Relaxed point defects in LiBSe2 (I-42d)

Each is one defect in a periodic cell, named by the atoms that it adds and removes. Nearby atoms may have rearranged, and its site needn't be the most stable one. Unless it was free, the lattice is the bulk crystal's, which may come from another functional.

Se in place of one B atom (B11Li12Se25, charge +2, atomic moments summing to 0.7 μB), loosely relaxed in r2SCAN+rVV10:
48
Lattice="-2.8347 -8.5042 4.3697 -8.5042 2.8347 4.3697 -8.5042 -2.8347 -4.3697" pbc="T T T"
B -11.455 -2.729 -2.335
Se -10.126 -1.438 -1.479
Se -6.861 -4.185 -1.249
Se -12.725 -3.81 -1.15
Se -4.235 -1.89 -1.066
Se -9.874 -7.548 -1.048
Li -11.43 -5.751 -0.32
Se -8.508 -2.79 -0.07
B -14.088 -2.843 0.032
B -2.784 -2.835 0.049
Li -5.609 -5.777 0.386
Se -13.203 -7.013 0.983
Se -9.469 -10.074 1.089
Se -15.176 -4.244 1.09
Se -12.948 -1.54 1.14
Se -1.814 -1.315 1.064
Se -7.497 -7.201 1.196
Se -3.812 -4.208 1.186
Se -9.823 -4.521 1.254
Se -7.23 -1.109 1.32
Li -11.259 -8.412 1.632
Li -17.115 -2.931 1.992
B -14.032 -0.121 2.148
B -8.564 -5.786 2.226
B -14.182 -5.66 2.209
Li -5.628 -2.837 2.28
B -8.477 0.129 2.345
Li -5.689 -8.524 2.351
Li -11.303 -2.861 2.576
Se -10.111 -6.762 3.235
Se -7.172 -4.612 3.167
Se -15.567 -6.766 3.266
Se -4.28 -6.68 3.269
Se -12.847 -4.644 3.386
Se -9.8 -1.016 3.428
Se -6.988 1.128 3.382
Li -8.497 -8.49 3.983
Li -2.872 -8.453 4.327
B -5.743 -5.614 4.28
B -16.96 -5.776 4.394
B -11.415 -5.689 4.43
Li -14.163 -8.41 4.506
Li -8.448 -2.881 4.469
Se -6.857 -7.037 5.276
Se -10.308 -4.265 5.436
Se -12.405 -7.046 5.622
Li -8.513 -5.627 6.517
B -11.306 -2.857 6.576

Li in place of one Se atom (B12Li13Se23, charge +1), relaxed in r2SCAN+rVV10:
48
Lattice="-2.8347 -8.5042 4.3697 -8.5042 2.8347 4.3697 -8.5042 -2.8347 -4.3697" pbc="T T T"
B -11.231 -2.793 -2.12
B -5.518 -3.08 -1.868
Se -9.757 -1.705 -1.156
Se -9.983 -7.4 -1.091
Se -7.138 -3.878 -1.097
Se -12.642 -3.835 -0.995
Se -4.316 -1.747 -1.039
B -14.105 -2.838 0.041
B -8.673 -8.509 0.085
Li -11.346 -5.671 0.148
Li -5.696 -5.684 0.066
B -8.492 -2.785 0.075
B -2.852 -2.791 0.08
Li -5.72 0.041 0.091
Se -7.554 -7.055 1.076
Se -15.209 -4.248 1.063
Se -3.942 -4.201 1.111
Se -13.078 -1.361 1.128
Se -1.765 -1.427 1.15
Se -13.14 -7.135 1.199
Se -9.557 -4.195 1.158
Se -7.43 -1.423 1.208
Li -10.827 -8.655 1.567
Li -5.793 -8.427 2.104
B -14.194 -5.673 2.187
B -8.525 -5.655 2.23
B -2.867 -5.597 2.19
Li -16.995 -2.892 2.178
B -8.481 0.036 2.234
Li -11.291 -2.834 2.33
Li -5.643 -2.802 2.402
Se -6.931 1.095 3.217
Se -15.728 -6.659 3.321
Se -9.973 -6.722 3.268
Se -4.226 -6.681 3.31
Se -12.82 -4.63 3.301
Se -7.107 -4.648 3.365
Se -9.923 -0.973 3.352
Li -14.1 -8.422 4.207
Li -8.517 -2.8 4.331
B -11.368 -5.66 4.368
B -5.653 -5.687 4.418
Li -17.564 -8.003 4.595
Se -10.35 -4.179 5.418
Se -6.647 -7.148 5.467
Se -12.394 -7.045 5.539
Li -8.379 -5.519 6.113
Li -11.873 -6.118 8.013

Li in place of one Se atom (B12Li13Se23, charge +3), loosely relaxed in r2SCAN+rVV10:
48
Lattice="-2.8347 -8.5042 4.3697 -8.5042 2.8347 4.3697 -8.5042 -2.8347 -4.3697" pbc="T T T"
B -11.268 -2.786 -2.084
Li -8.559 -5.778 -1.815
Se -7.207 -3.616 -1.334
Se -9.874 -1.653 -1.063
Se -12.717 -3.801 -0.993
Se -4.266 -1.762 -0.899
Se -10.172 -7.717 -0.745
Li -11.374 -5.569 0.067
B -14.138 -2.811 0.09
B -8.497 -2.69 0.077
B -2.768 -2.815 0.165
Li -5.707 0.042 0.167
Se -13.178 -7.071 0.993
Se -7.423 -6.988 0.965
Se -9.524 -4.211 1.037
Se -15.25 -4.179 1.147
Se -3.889 -4.248 1.156
Se -13.027 -1.39 1.21
Se -7.412 -1.411 1.246
Se -1.733 -1.482 1.322
Li -11.388 -8.432 1.981
B -14.153 -5.667 2.1
B -8.511 -5.621 2.132
B -8.458 0.061 2.255
Li -11.181 -2.877 2.358
Li -5.606 -2.824 2.384
B -13.859 -0.374 2.695
Se -9.902 -6.759 3.201
Se -4.296 -6.813 3.233
Se -15.734 -6.699 3.161
Se -12.778 -4.681 3.232
Se -7.102 -4.671 3.271
Se -6.944 1.146 3.272
Se -9.885 -0.949 3.372
Li -9.133 2.262 3.722
B -16.817 -5.257 3.969
Li -14.096 -2.743 4.188
B -11.314 -5.692 4.295
B -5.674 -5.734 4.321
Li -8.428 -2.777 4.257
Li -14.125 -8.413 4.399
Li -17.677 -8.076 4.703
Se -10.305 -4.184 5.315
Se -6.636 -7.135 5.465
Se -12.328 -7.043 5.501
Li -8.497 -5.667 6.077
Li -14.276 -5.687 6.386
B -11.411 -2.937 6.499

Li in place of one Se atom (B12Li13Se23, charge -1), relaxed in r2SCAN+rVV10:
48
Lattice="-2.8347 -8.5042 4.3697 -8.5042 2.8347 4.3697 -8.5042 -2.8347 -4.3697" pbc="T T T"
Li -7.939 -2.659 -3.871
B -11.28 -2.832 -2.239
B -6.07 -2.921 -2.089
Se -9.963 -7.26 -1.304
Se -12.729 -3.85 -1.165
Se -9.766 -1.852 -1.233
Se -4.516 -1.886 -1.051
Se -7.188 -4.138 -0.91
B -8.781 -8.425 -0.124
B -14.162 -2.78 -0.114
Li -11.385 -5.684 0.011
B -8.582 -2.975 0.045
B -2.935 -2.842 -0.024
Li -5.73 -5.812 0.203
Li -5.698 -0.011 0.266
Se -15.189 -4.232 0.921
Se -1.844 -1.339 0.881
Se -3.982 -4.242 1.084
Se -7.568 -1.47 1.134
Se -13.224 -1.364 1.053
Se -7.576 -7.169 1.163
Se -13.088 -7.121 1.194
Se -9.656 -4.28 1.224
Li -10.016 -9.031 1.869
Li -17.038 -2.783 1.881
B -14.176 -5.621 2.081
B -2.888 -5.592 2.176
Li -11.457 -2.78 2.181
Li -5.736 -2.818 2.226
B -8.626 0.017 2.152
B -8.545 -5.722 2.263
Li -5.71 -8.545 2.518
Se -15.773 -6.531 3.089
Se -7.137 1.092 3.191
Se -12.83 -4.601 3.256
Se -7.097 -4.648 3.323
Se -10.002 -1.041 3.286
Se -9.969 -6.775 3.361
Se -4.142 -6.703 3.394
Li -14.117 -8.433 3.821
B -11.456 -5.703 4.361
B -5.612 -5.65 4.397
Li -8.565 -2.845 4.378
Li -16.505 -7.375 5.21
Se -12.556 -7.097 5.438
Se -10.414 -4.229 5.414
Se -6.68 -7.032 5.511
Li -8.58 -5.591 6.401

Li in place of one Se atom (B12Li13Se23, charge -3), loosely relaxed in r2SCAN+rVV10:
48
Lattice="-2.8347 -8.5042 4.3697 -8.5042 2.8347 4.3697 -8.5042 -2.8347 -4.3697" pbc="T T T"
B -11.284 -2.86 -2.277
Se -9.935 -7.392 -1.49
Se -9.771 -1.8 -1.268
Se -4.36 -1.89 -1.222
Se -12.646 -3.935 -1.132
Se -7.124 -4.022 -1.011
Li -11.322 -0.131 -0.125
Li -11.074 -5.958 0.047
Li -5.892 -5.919 0.03
B -14.079 -2.893 -0.045
B -8.515 -2.911 0.006
Li -5.647 -0.11 -0.023
B -9.761 -8.013 0.456
Li -10.506 -10.387 0.702
Se -4.018 -4.3 0.882
Se -1.792 -1.354 0.872
Se -13.099 -7.087 0.952
Se -7.898 -7.105 1.04
Se -15.149 -4.29 1.081
Se -13.094 -1.539 1.138
Se -7.451 -1.467 1.114
Se -9.671 -4.205 1.167
Li -17.005 -2.734 1.927
Li -5.794 -8.47 2.143
Li -11.211 -8.166 2.069
B -14.158 -5.832 2.148
B -2.973 -5.583 2.076
B -14.374 -0.093 2.056
Li -5.631 -2.878 2.205
B -8.473 -0.026 2.242
B -8.583 -5.619 2.264
Li -11.418 -2.879 2.438
Se -15.511 -6.884 3.191
Se -4.266 -6.711 3.252
Se -12.823 -4.767 3.322
Se -7.124 -4.583 3.31
Se -9.884 -1.084 3.337
Se -7.05 1.041 3.331
Se -9.87 -6.7 3.516
B -5.689 -5.688 4.322
B -11.376 0.005 4.299
B -11.419 -5.761 4.464
Li -8.542 -2.856 4.675
Li -16.74 -6.731 5.276
Se -6.715 -7.126 5.418
Se -12.445 -7.18 5.539
Se -10.445 -4.268 5.476
Li -8.525 -5.662 6.441

Li in place of one Se atom (B12Li13Se23, charge +2, atomic moments summing to 0.5 μB), loosely relaxed in r2SCAN+rVV10:
48
Lattice="-2.8347 -8.5042 4.3697 -8.5042 2.8347 4.3697 -8.5042 -2.8347 -4.3697" pbc="T T T"
Li -8.52 -5.775 -2.091
B -11.245 -2.78 -2.106
Se -7.186 -3.754 -1.238
Se -9.804 -1.661 -1.121
Se -10.052 -7.449 -1.035
Se -12.664 -3.82 -1
Se -4.299 -1.771 -0.964
B -8.522 -8.369 -0.109
Li -11.352 -5.609 0.13
B -14.107 -2.833 0.062
B -2.81 -2.805 0.129
B -8.496 -2.728 0.081
Li -5.719 0.05 0.123
Se -7.502 -7.045 1.041
Se -13.169 -7.085 1.071
Se -15.224 -4.223 1.082
Se -9.533 -4.195 1.107
Se -3.931 -4.231 1.124
Se -13.034 -1.397 1.18
Se -7.413 -1.416 1.231
Se -1.751 -1.435 1.216
Li -11.201 -8.491 1.739
Li -5.775 -8.458 2.087
B -14.187 -5.671 2.141
B -8.526 -5.655 2.182
B -2.878 -5.672 2.158
B -8.459 0.055 2.248
Li -11.221 -2.868 2.386
Li -5.62 -2.819 2.421
B -13.9 -0.385 2.647
Se -15.717 -6.696 3.247
Se -9.958 -6.747 3.231
Se -4.228 -6.74 3.294
Se -12.815 -4.657 3.27
Se -7.107 -4.673 3.307
Se -6.92 1.127 3.252
Se -9.894 -0.952 3.371
Li -9.073 2.324 3.667
Li -14.111 -8.414 4.307
B -11.354 -5.677 4.332
Li -14.191 -2.805 4.324
Li -8.473 -2.802 4.284
B -5.663 -5.712 4.362
Li -17.599 -8.001 4.706
Se -10.333 -4.183 5.356
Se -6.642 -7.139 5.46
Se -12.365 -7.045 5.531
Li -8.44 -5.589 6.119

Li in place of one Se atom (B12Li13Se23, charge -2, atomic moments summing to 0.5 μB), loosely relaxed in r2SCAN+rVV10:
48
Lattice="-2.8347 -8.5042 4.3697 -8.5042 2.8347 4.3697 -8.5042 -2.8347 -4.3697" pbc="T T T"
B -11.299 -2.845 -2.279
Se -9.985 -7.309 -1.434
Se -12.694 -3.923 -1.176
Se -4.382 -1.898 -1.199
Se -9.809 -1.803 -1.245
Se -7.154 -4.031 -1.015
Li -11.337 -0.115 -0.094
Li -11.234 -5.74 -0.047
B -14.096 -2.899 -0.039
B -8.542 -2.912 0.003
Li -5.652 -0.087 0.002
B -9.676 -8.059 0.418
Li -10.516 -10.519 0.608
Se -4.004 -4.312 0.886
Se -1.815 -1.352 0.885
Se -13.062 -7.1 0.989
Se -7.832 -7.1 1.057
Se -15.133 -4.32 1.079
Se -13.11 -1.548 1.143
Se -7.48 -1.452 1.098
Se -9.665 -4.201 1.193
Li -16.973 -2.737 1.846
Li -11.177 -8.323 2.074
B -2.958 -5.589 2.091
Li -5.662 -2.872 2.133
B -14.394 -0.109 2.072
Li -5.768 -8.489 2.217
B -14.136 -5.836 2.174
B -8.492 -0.017 2.241
B -8.57 -5.628 2.267
Li -11.425 -2.862 2.444
Se -15.522 -6.867 3.198
Se -4.234 -6.715 3.27
Se -12.812 -4.75 3.34
Se -7.102 -4.595 3.297
Se -9.885 -1.084 3.343
Se -7.073 1.039 3.347
Se -9.908 -6.699 3.468
B -5.653 -5.68 4.33
B -11.377 -0.003 4.302
Li -14.374 -3.05 4.362
B -11.403 -5.733 4.476
Li -8.504 -2.88 4.604
Li -16.706 -6.76 5.339
Se -6.712 -7.103 5.407
Se -12.444 -7.158 5.538
Se -10.393 -4.264 5.502
Li -8.501 -5.684 6.486

B in place of one Se atom (B13Li12Se23, charge +1), relaxed in r2SCAN+rVV10:
48
Lattice="-2.8347 -8.5042 4.3697 -8.5042 2.8347 4.3697 -8.5042 -2.8347 -4.3697" pbc="T T T"
Li -8.456 -2.946 -3.848
B -11.375 -2.821 -2.173
Li -8.552 -5.729 -2.047
Se -7.168 -3.748 -1.232
Se -9.877 -1.713 -1.226
Se -12.793 -3.859 -1.064
Se -4.299 -1.761 -1.09
Se -10.094 -7.453 -0.998
B -2.896 -2.878 0.016
B -14.191 -2.83 0.037
B -8.532 -2.747 -0.039
Li -11.407 -5.604 0.123
Li -11.29 -0.098 0.068
B -8.806 -8.425 0.26
Se -7.512 -7.01 1.037
Se -3.967 -4.34 1.046
Se -15.202 -4.361 1.119
Se -9.548 -4.176 1.086
Se -7.481 -1.362 1.115
Se -13.132 -1.524 1.209
Se -1.893 -1.497 1.168
Se -13.16 -7.252 1.285
Li -10.9 -8.545 1.701
B -13.769 -5.519 1.872
B -14.192 0.081 2.029
Li -5.658 -2.795 2.084
Li -5.708 -8.475 2.179
B -2.907 -5.719 2.21
B -8.47 -5.596 2.17
B -8.524 0.053 2.234
Li -11.289 -2.819 2.312
Se -9.897 -6.696 3.223
Se -12.745 -4.653 3.298
Se -7.021 -4.598 3.255
Se -9.932 -1.016 3.323
Se -4.205 -6.813 3.396
Se -7.148 1.076 3.411
Se -16.016 -6.979 3.731
Li -14.253 -2.754 4.073
Li -8.508 -2.861 4.292
Li -8.537 -8.493 4.372
B -11.29 -5.706 4.365
B -5.695 -5.728 4.353
B -17.212 -7.115 5.326
Se -12.385 -7.057 5.476
Se -6.776 -7.091 5.469
Se -10.286 -4.238 5.453
Li -8.63 -5.761 6.544

B in place of one Se atom (B13Li12Se23, charge -1, atomic moments summing to 1 μB), relaxed in r2SCAN+rVV10:
48
Lattice="-2.8347 -8.5042 4.3697 -8.5042 2.8347 4.3697 -8.5042 -2.8347 -4.3697" pbc="T T T"
Li -8.202 -2.853 -3.743
B -5.78 -2.683 -2.319
B -11.358 -2.827 -2.191
Li -8.546 -5.71 -2.05
Se -9.875 -1.731 -1.218
Se -12.777 -3.868 -1.077
Se -7.115 -3.812 -1.144
Se -4.253 -1.815 -1.093
Se -9.967 -7.529 -1.018
Li -11.366 -5.667 -0.009
B -2.851 -2.875 0.028
B -14.184 -2.826 0.021
B -8.521 -2.791 -0.041
B -8.621 -8.643 0.171
B -9.137 -9.905 1.127
Se -13.166 -7.089 1.102
Se -7.484 -7.055 1.073
Se -3.908 -4.316 1.11
Se -15.241 -4.238 1.136
Se -9.564 -4.21 1.067
Se -1.821 -1.461 1.14
Se -13.15 -1.413 1.103
Se -7.472 -1.38 1.093
Li -11.069 -8.514 1.637
Li -5.674 -2.823 2.14
Li -5.698 -8.493 2.226
B -14.194 -5.674 2.208
B -2.864 -5.724 2.246
B -8.508 -5.649 2.173
Li -11.364 -2.822 2.195
B -8.526 0.022 2.219
Se -9.96 -6.725 3.212
Se -15.602 -6.709 3.337
Se -12.76 -4.636 3.283
Se -7.09 -4.618 3.275
Se -9.918 -1.07 3.319
Se -4.205 -6.797 3.419
Se -7.134 1.068 3.35
Li -8.528 -8.526 4.24
Li -14.181 -8.519 4.318
Li -14.217 -2.816 4.267
B -11.351 -5.706 4.369
B -5.686 -5.695 4.381
Li -8.505 -2.859 4.439
Se -12.416 -7.095 5.475
Se -6.773 -7.095 5.463
Se -10.308 -4.294 5.49
Li -8.518 -5.657 6.68

B in place of one Se atom (B13Li12Se23, charge -3), loosely relaxed in r2SCAN+rVV10:
48
Lattice="-2.8347 -8.5042 4.3697 -8.5042 2.8347 4.3697 -8.5042 -2.8347 -4.3697" pbc="T T T"
Li -8.443 -2.793 -4.182
B -6.415 -2.807 -2.613
B -11.328 -2.742 -2.208
Li -8.402 -5.867 -1.916
Se -3.811 -1.81 -1.229
Se -10.074 -7.518 -1.114
Se -12.763 -3.829 -1.133
Se -7.2 -3.848 -1.047
Se -9.991 -1.674 -1.03
Li -11.26 -5.537 -0.176
B -14.186 -2.846 -0.013
B -8.598 -2.801 0.021
B -9.266 -8.54 0.446
Li -11.417 0.042 0.364
Se -12.969 -7.084 0.886
Se -3.801 -4.293 0.885
Se -7.755 -7.08 0.984
Se -7.396 -1.398 0.977
B -9.525 -9.919 1.114
Se -13.376 -1.343 1.137
Se -15.104 -4.303 1.177
Se -9.649 -4.133 1.203
Se -1.649 -1.46 1.34
Li -11.251 -8.54 2.017
Li -5.567 -2.832 1.971
B -13.927 -5.796 2.172
B -8.545 -5.617 2.199
B -8.372 0 2.161
Li -11.441 -2.579 2.378
Se -4.331 -6.815 3.141
Li -8.769 -9.181 3.249
Se -7.024 -4.593 3.195
Se -9.844 -6.713 3.339
Se -12.577 -4.644 3.284
Se -7.039 1.049 3.257
Li -17.272 -7.883 3.357
Se -15.198 -6.668 3.406
Se -9.675 -1.065 3.368
Li -14.23 -2.91 4.187
B -5.642 -5.723 4.314
B -11.2 -5.694 4.431
B -11.081 0.109 4.373
Li -8.361 -2.931 4.548
Se -6.73 -7.065 5.419
Se -12.27 -7.102 5.476
Se -10.204 -4.299 5.592
Li -14.295 -5.691 6.053
B -11.415 -2.871 6.497

B in place of one Se atom (B13Li12Se23, charge -2, atomic moments summing to 0.5 μB), loosely relaxed in r2SCAN+rVV10:
48
Lattice="-2.8347 -8.5042 4.3697 -8.5042 2.8347 4.3697 -8.5042 -2.8347 -4.3697" pbc="T T T"
Li -8.361 -2.704 -4.06
B -5.855 -2.694 -2.317
B -11.333 -2.802 -2.209
Li -8.469 -5.804 -2.022
Se -9.861 -1.752 -1.176
Se -4.23 -1.797 -1.152
Se -10.072 -7.551 -1.07
Se -7.095 -3.873 -1.079
Se -12.77 -3.846 -1.133
Li -11.293 -5.593 -0.16
B -14.154 -2.828 0.007
B -8.506 -2.833 -0.015
B -9.2 -8.537 0.49
Se -12.988 -7.105 0.908
Se -7.745 -7.076 1.047
Se -3.924 -4.33 0.994
Se -9.611 -4.168 1.118
Se -1.794 -1.458 1.144
Se -13.158 -1.378 1.083
Se -7.437 -1.403 1.081
B -9.291 -9.936 1.164
Se -15.094 -4.266 1.159
Li -11.12 -8.537 2.007
Li -5.648 -2.86 2.119
B -13.953 -5.784 2.156
B -2.941 -5.735 2.195
B -8.564 -5.615 2.222
Li -11.368 -2.74 2.246
B -8.469 -0.003 2.228
Li -16.916 -8.315 2.683
Se -4.38 -6.842 3.194
Se -9.926 -6.698 3.329
Se -12.626 -4.645 3.29
Se -7.107 -4.577 3.274
Se -7.099 1.058 3.346
Se -15.299 -6.614 3.35
Se -9.852 -1.074 3.358
Li -14.142 -8.521 4.29
Li -8.437 -8.5 4.269
B -5.673 -5.689 4.321
Li -14.281 -2.975 4.271
B -11.334 -0.013 4.358
B -11.285 -5.694 4.453
Li -8.448 -2.871 4.625
Se -12.362 -7.143 5.485
Se -6.737 -7.017 5.515
Se -10.275 -4.321 5.607
Li -14.437 -5.829 6.007

B in place of one Li atom (B13Li11Se24, charge +2), relaxed in r2SCAN+rVV10:
48
Lattice="-2.8347 -8.5042 4.3697 -8.5042 2.8347 4.3697 -8.5042 -2.8347 -4.3697" pbc="T T T"
Li -8.485 -5.463 -2.33
B -11.289 -2.796 -2.137
B -5.676 -2.797 -2.122
Se -9.701 -7.495 -1.212
Se -12.724 -3.873 -1.102
Se -9.884 -1.715 -1.105
Se -7.058 -3.862 -1.037
Se -4.331 -1.781 -0.988
Li -11.301 -5.831 -0.272
B -8.508 -2.827 0.005
Li -5.886 -0.04 -0.008
Li -5.651 -5.684 0.053
B -2.917 -2.823 0.106
B -13.671 -3.003 0.36
Se -9.443 -10.058 0.91
Se -13.257 -7.103 0.981
Se -9.59 -4.325 0.965
Se -1.831 -1.302 1.018
Se -15.113 -4.128 1.146
Se -13.034 -1.321 1.064
Se -7.401 -7.115 1.16
Se -3.841 -4.332 1.217
Se -7.56 -1.406 1.243
Li -11.43 -8.772 1.618
Li -11.256 -2.844 2.044
B -8.622 -5.759 2.116
B -14.11 -5.631 2.182
Li -5.679 -2.893 2.203
B -8.676 0.035 2.215
Li -16.909 -8.68 2.728
Li -5.819 -8.28 2.73
Se -10.078 -6.872 3.058
Se -12.685 -4.564 3.205
Se -15.468 -6.682 3.271
Se -7.264 -4.64 3.256
Se -10.089 -1.02 3.285
Se -3.769 -6.946 3.374
Se -7.547 1.273 3.404
Li -8.291 -2.507 4.086
B -11.329 -5.725 4.154
Li -14.106 -8.454 4.369
B -16.877 -5.699 4.381
B -6.271 -5.428 4.737
Se -6.861 -7.139 5.462
Se -12.457 -6.901 5.511
Se -10.184 -4.496 5.462
B -11.142 -2.88 6.532
B -11.311 -5.664 6.878

B in place of one Li atom (B13Li11Se24, charge +3, atomic moments summing to 0.7 μB), loosely relaxed in r2SCAN+rVV10:
48
Lattice="-2.8347 -8.5042 4.3697 -8.5042 2.8347 4.3697 -8.5042 -2.8347 -4.3697" pbc="T T T"
B -11.307 -2.788 -2.152
B -5.717 -2.879 -2.132
Se -9.655 -7.451 -1.228
Se -12.719 -3.883 -1.114
Se -7.107 -3.904 -1.056
Se -9.903 -1.728 -1.103
Se -4.396 -1.827 -0.996
Li -11.306 -5.836 -0.259
B -8.528 -2.841 0.002
Li -5.896 -0.04 -0.003
Li -5.673 -5.684 0.071
B -2.921 -2.856 0.079
B -13.687 -3.025 0.339
Se -9.474 -10.011 0.938
Se -1.868 -1.27 0.938
Se -13.255 -7.102 0.989
Se -9.586 -4.345 0.969
Se -13.073 -1.315 1.02
Se -15.123 -4.146 1.13
Se -7.392 -7.139 1.206
Se -3.823 -4.341 1.232
Se -7.571 -1.409 1.222
Li -11.418 -8.686 1.771
Li -17.014 -2.615 1.947
Li -11.273 -2.862 1.984
B -8.613 -5.755 2.13
B -14.114 -5.636 2.186
Li -5.674 -2.877 2.2
B -8.691 0.02 2.196
Li -16.901 -8.688 2.71
Li -5.805 -8.307 2.9
Se -10.072 -6.857 3.088
Se -7.239 -4.632 3.239
Se -12.703 -4.537 3.205
Se -10.113 -1.034 3.241
Se -15.463 -6.694 3.285
Se -3.61 -6.932 3.446
Se -7.577 1.263 3.426
B -11.33 -5.688 4.14
Li -8.294 -2.513 4.05
Li -14.09 -8.46 4.412
B -16.866 -5.688 4.379
B -6.267 -5.416 4.732
Se -6.854 -7.14 5.432
Se -10.15 -4.484 5.44
Se -12.449 -6.848 5.536
B -11.066 -2.876 6.525
B -11.261 -5.655 6.852

B in place of one Li atom (B13Li11Se24, charge +1, atomic moments summing to 0.5 μB), relaxed in r2SCAN+rVV10:
48
Lattice="-2.8347 -8.5042 4.3697 -8.5042 2.8347 4.3697 -8.5042 -2.8347 -4.3697" pbc="T T T"
Li -8.512 -5.488 -2.276
B -11.314 -2.788 -2.206
B -5.663 -2.788 -2.13
Se -9.756 -7.511 -1.183
Se -9.879 -1.732 -1.168
Se -12.748 -3.866 -1.126
Se -7.059 -3.855 -1.063
Se -4.3 -1.798 -0.987
Li -11.334 -5.817 -0.211
Li -5.656 -5.665 0.044
B -8.508 -2.805 -0.029
B -2.886 -2.855 0.106
B -13.674 -2.986 0.342
Se -9.449 -10.041 0.925
Se -9.604 -4.292 0.919
Se -13.253 -7.057 0.954
Se -1.813 -1.332 1.007
Se -7.409 -7.062 1.142
Se -13.002 -1.307 1.054
Se -3.856 -4.348 1.221
Se -15.102 -4.087 1.185
Se -7.535 -1.38 1.162
Li -11.461 -8.73 1.6
B -8.603 -5.676 2.106
Li -11.244 -2.845 2.089
B -14.105 -5.627 2.191
Li -5.745 -2.914 2.228
B -8.646 0 2.201
Li -16.894 -8.661 2.71
Li -5.857 -8.251 2.694
Se -10.061 -6.847 3.037
Se -12.689 -4.567 3.237
Se -15.487 -6.666 3.268
Se -7.324 -4.575 3.271
Se -10.02 -1.074 3.325
Se -3.811 -7.019 3.399
Se -7.509 1.244 3.374
B -11.32 -5.742 4.153
Li -14.101 -8.455 4.265
Li -8.643 -8.473 4.376
B -16.877 -5.683 4.399
B -6.06 -5.515 4.524
Li -8.429 -2.675 4.468
Se -6.865 -7.072 5.536
Se -12.456 -6.949 5.503
Se -10.198 -4.499 5.468
B -11.201 -2.921 6.562
B -11.299 -5.702 6.878

One Li vacancy (B26Li25Se52, charge -1), relaxed in r2SCAN+rVV10:
103
Lattice="-11.339 5.6695 0 -8.5042 -8.5042 -4.3697 -2.8347 2.8347 13.1092" pbc="T T T"
Se -18.059 -1.501 -3.413
Se -15.96 -4.282 -3.277
Li -8.503 -5.758 -2.372
B -17.021 -2.829 -2.229
B -11.34 -2.815 -2.19
Li -14.18 0.006 -2.183
Se -12.762 -3.865 -1.104
Se -7.132 -3.913 -1.142
Se -15.605 -1.779 -1.116
Se -9.933 -1.783 -1.075
Se -4.298 -1.806 -1.073
Se -12.786 1.795 -1.086
Li -11.329 -5.668 -0.038
B -8.511 -2.856 -0.01
B -14.19 -2.826 -0.013
Li -17.022 0.009 -0.025
Li -11.362 0.014 0.001
Li -5.667 0.015 0.016
B -8.522 2.828 -0.027
B -14.19 2.855 0.029
Se -13.12 4.328 0.976
Se -15.227 -4.256 1.076
Se -9.559 -4.26 1.096
Se -18.797 -1.419 1.089
Se -13.143 -1.42 1.094
Se -7.448 -1.449 1.086
Se -15.233 1.412 1.109
Se -9.534 1.381 1.078
Se -3.871 1.451 1.083
Li -11.335 2.913 2.008
B -2.812 0.005 2.142
B -8.509 -5.677 2.188
Li -17.003 -2.825 2.178
Li -11.34 -2.83 2.189
Li -5.662 -2.837 2.208
B -14.177 0.004 2.196
B -8.5 -0.028 2.177
Li -5.664 2.834 2.184
Se -12.727 1.057 3.246
Se -12.754 -4.622 3.276
Se -15.583 -1.05 3.305
Se -9.91 -1.057 3.298
Se -21.263 -1.049 3.288
Se -4.229 -1.036 3.25
Se -18.43 1.042 3.282
Se -7.081 1.031 3.261
Se -1.408 1.056 3.257
Se -9.924 4.627 3.255
Li -14.15 2.842 4.331
Li -8.513 2.838 4.324
B -11.335 5.675 4.344
B -11.344 -5.669 4.391
Li -8.504 -2.852 4.408
Li -14.164 -2.846 4.408
B -17.013 0.003 4.381
B -11.334 0.009 4.373
B -5.65 0.002 4.352
Se -6.69 -1.414 5.449
Se -15.945 1.429 5.449
Se -4.617 1.43 5.445
Se -10.3 -4.253 5.473
Se -18.066 -1.4 5.483
Se -12.387 -1.405 5.476
Se -10.285 1.427 5.468
Se -12.377 4.261 5.456
B -17.004 -2.834 6.545
Li -8.489 0.001 6.538
B -5.667 2.841 6.549
Li -14.164 5.686 6.537
B -11.345 -2.838 6.58
Li -14.168 0.017 6.564
B -16.98 2.846 6.551
B -11.329 2.853 6.556
Li -19.923 -0.003 6.712
Se -15.59 -1.776 7.628
Se -9.889 -1.788 7.631
Se -18.389 1.805 7.643
Se -7.082 1.791 7.639
Se -15.574 3.904 7.648
Se -12.678 -3.881 7.75
Se -12.746 1.813 7.657
Se -9.909 3.897 7.658
B -14.152 -2.815 8.705
Li -17.017 -0.01 8.747
Li -11.329 -0.012 8.709
B -8.491 2.837 8.746
B -8.494 -2.852 8.752
Li -5.665 0.011 8.769
B -14.165 2.861 8.752
Li -11.341 5.677 8.772
Se -13.138 -1.383 9.817
Se -7.459 -1.419 9.841
Se -15.223 1.434 9.825
Se -9.554 1.411 9.813
Se -3.888 1.425 9.852
Se -7.436 4.231 9.86
Se -13.126 4.266 9.867
B -8.526 -0.014 10.922
Li -11.337 2.827 10.926
B -14.172 5.69 10.969
Li -5.596 2.832 11.109
Se -9.92 4.622 11.998
Se -12.838 6.731 12.143
